Relaxed surfaces of CuInTe2 (I-42d)

Miller indices refer to the conventional cell with roughly a = 6.2 Å, c = 12.4 Å. A slab's termination, or an adsorbate's site, needn't be the most stable one. Unless it was free, the lattice is the bulk crystal's, which may come from another functional.

A (110) slab (6 Cu, 6 In and 12 Te atoms), relaxed in r2SCAN+rVV10:
24
Lattice="7.5991 0 0 -2.5463 7.1598 0 0 0 25.5945" pbc="T T F"
Te 2.339 6.126 7.067
Te 0.057 2.771 7.152
In 7.161 0.137 7.922
Cu 2.232 3.797 7.953
Cu 1.499 7.052 9.303
Te 3.81 2.491 9.401
In -1.206 3.611 9.506
Te -1.03 6.402 9.677
Te 2.686 6.318 11.495
In 2.612 3.508 11.742
Cu -2.475 7.145 11.683
Te -0.037 2.554 11.849
Te -1.31 6.133 13.746
Cu -1.202 3.565 13.911
In 1.339 7.088 13.852
Te 3.959 2.738 14.099
Te 0.243 2.822 15.918
In 0.067 0.031 16.089
Te 2.537 6.071 16.194
Cu 2.772 3.472 16.291
Cu 3.506 0.217 17.642
In 5.888 3.717 17.673
Te -1.216 6.351 18.443
Te 3.612 2.546 18.527

A (101) slab (6 Cu, 6 In and 12 Te atoms), relaxed in r2SCAN+rVV10 with the first 11 atoms held:
24
Lattice="6.1966 0 0 -3.0983 6.9388 0 0 0 30.4707" pbc="T T F"
Te 1.549 6.158 12.212
Cu 3.098 4.172 12.715
Te 1.762 2.091 13.408
Cu 3.098 0.011 14.101
Te -1.549 4.964 14.604
In 0 2.789 15.487
Te 4.435 0.708 16.18
In 3.098 5.566 16.873
Te 1.549 3.391 17.756
Cu 3.098 1.405 18.259
Te -1.337 6.263 18.952
Te 1.313 4.754 7.465
Cu 3.051 6.224 8.275
Cu 2.693 3.3 8.929
Te 1.643 0.859 9.09
In 0.127 5.556 9.847
Te 4.483 3.534 10.652
In -0.003 1.384 11.327
Cu 0.095 4.251 19.713
Te 4.762 2.184 20.073
In 3.094 6.861 21.084
In 2.66 2.598 21.803
Te 1.237 4.938 21.908
Te 1.562 0.599 23.263

A (102) slab (10 Cu, 10 In and 20 Te atoms), relaxed in r2SCAN+rVV10:
40
Lattice="6.1966 0 0 0 17.5437 0 0 0 23.4126" pbc="T T F"
Te 1.539 4.491 7.122
Te 1.661 8.735 7.063
Te 1.433 12.902 7.111
Te 1.4 17.463 7.132
Cu 2.691 6.598 7.862
Cu 2.721 10.879 7.869
In 2.743 2.164 7.998
In 2.692 15.115 7.96
Te 4.795 11.158 9.284
In 0.189 8.822 9.366
Cu 0.27 13.171 9.394
Cu 0.194 17.471 9.424
In 0.059 4.522 9.528
Te 4.961 15.315 9.547
Te 4.513 6.68 9.578
Te 4.879 2.024 9.71
Te 1.629 0.096 11.568
Cu 3.172 2.158 11.634
In 3.257 10.98 11.59
Te 1.865 4.39 11.706
Te 1.463 13.162 11.706
Cu 3.172 6.623 11.779
Te 1.629 8.685 11.844
In 3.257 15.344 11.823
Te 4.879 6.756 13.702
Te 4.513 2.1 13.834
In 0.059 4.258 13.885
Te 4.961 11.009 13.865
Cu 0.194 8.853 13.989
Cu 0.27 13.153 14.019
In 0.189 17.503 14.046
Te 4.795 15.167 14.129
In 2.743 6.616 15.414
In 2.692 11.209 15.453
Cu 2.721 15.445 15.543
Cu 2.691 2.182 15.55
Te 1.539 4.289 16.291
Te 1.4 8.861 16.281
Te 1.433 13.422 16.302
Te 1.661 0.045 16.35

A (111) slab (10 Cu, 10 In and 20 Te atoms), relaxed in r2SCAN+rVV10 with the first 16 atoms held:
40
Lattice="8.7633 0 0 -4.3816 13.1678 0 0 0 24.295" pbc="T T F"
Te 2.041 5.899 10.269
Te 6.723 5.799 10.552
Cu 0 7.313 10.927
In 4.382 7.313 10.927
Te 4.532 2.243 11.302
Te -0.15 2.143 11.585
In 2.191 3.656 11.96
Cu 6.572 3.656 11.96
Te -2.341 11.754 12.335
Te 2.341 11.654 12.618
Cu 0 0 12.993
In 4.382 0 12.993
Te 0.15 8.098 13.368
Te 4.231 7.998 13.651
In -2.191 9.511 14.026
Cu 2.191 9.511 14.026
Te 4.143 3.309 7.186
Te 0.122 3.435 7.187
In 6.456 4.231 8.25
Te 2.078 13.084 8.229
Cu 2.181 4.344 8.317
Te -1.925 12.889 8.421
In 0.132 1.157 8.899
Cu 4.39 1.345 8.857
Te 4.545 9.497 9.213
Te -0.125 9.318 9.348
Cu -2.102 10.823 9.931
In 2.136 10.834 9.9
Cu 4.38 5.636 14.423
Te 6.327 4.107 14.53
In -0.179 5.628 14.531
Te 2.272 4.28 14.775
Cu 2.106 1.825 15.433
Te -0.165 0.833 15.46
Te 4.293 0.674 15.711
Cu -0.069 11.41 16.335
In 4.181 11.406 16.343
Te 1.928 9.917 16.609
Te -2.165 10.054 16.769
In 6.467 2.334 17.141
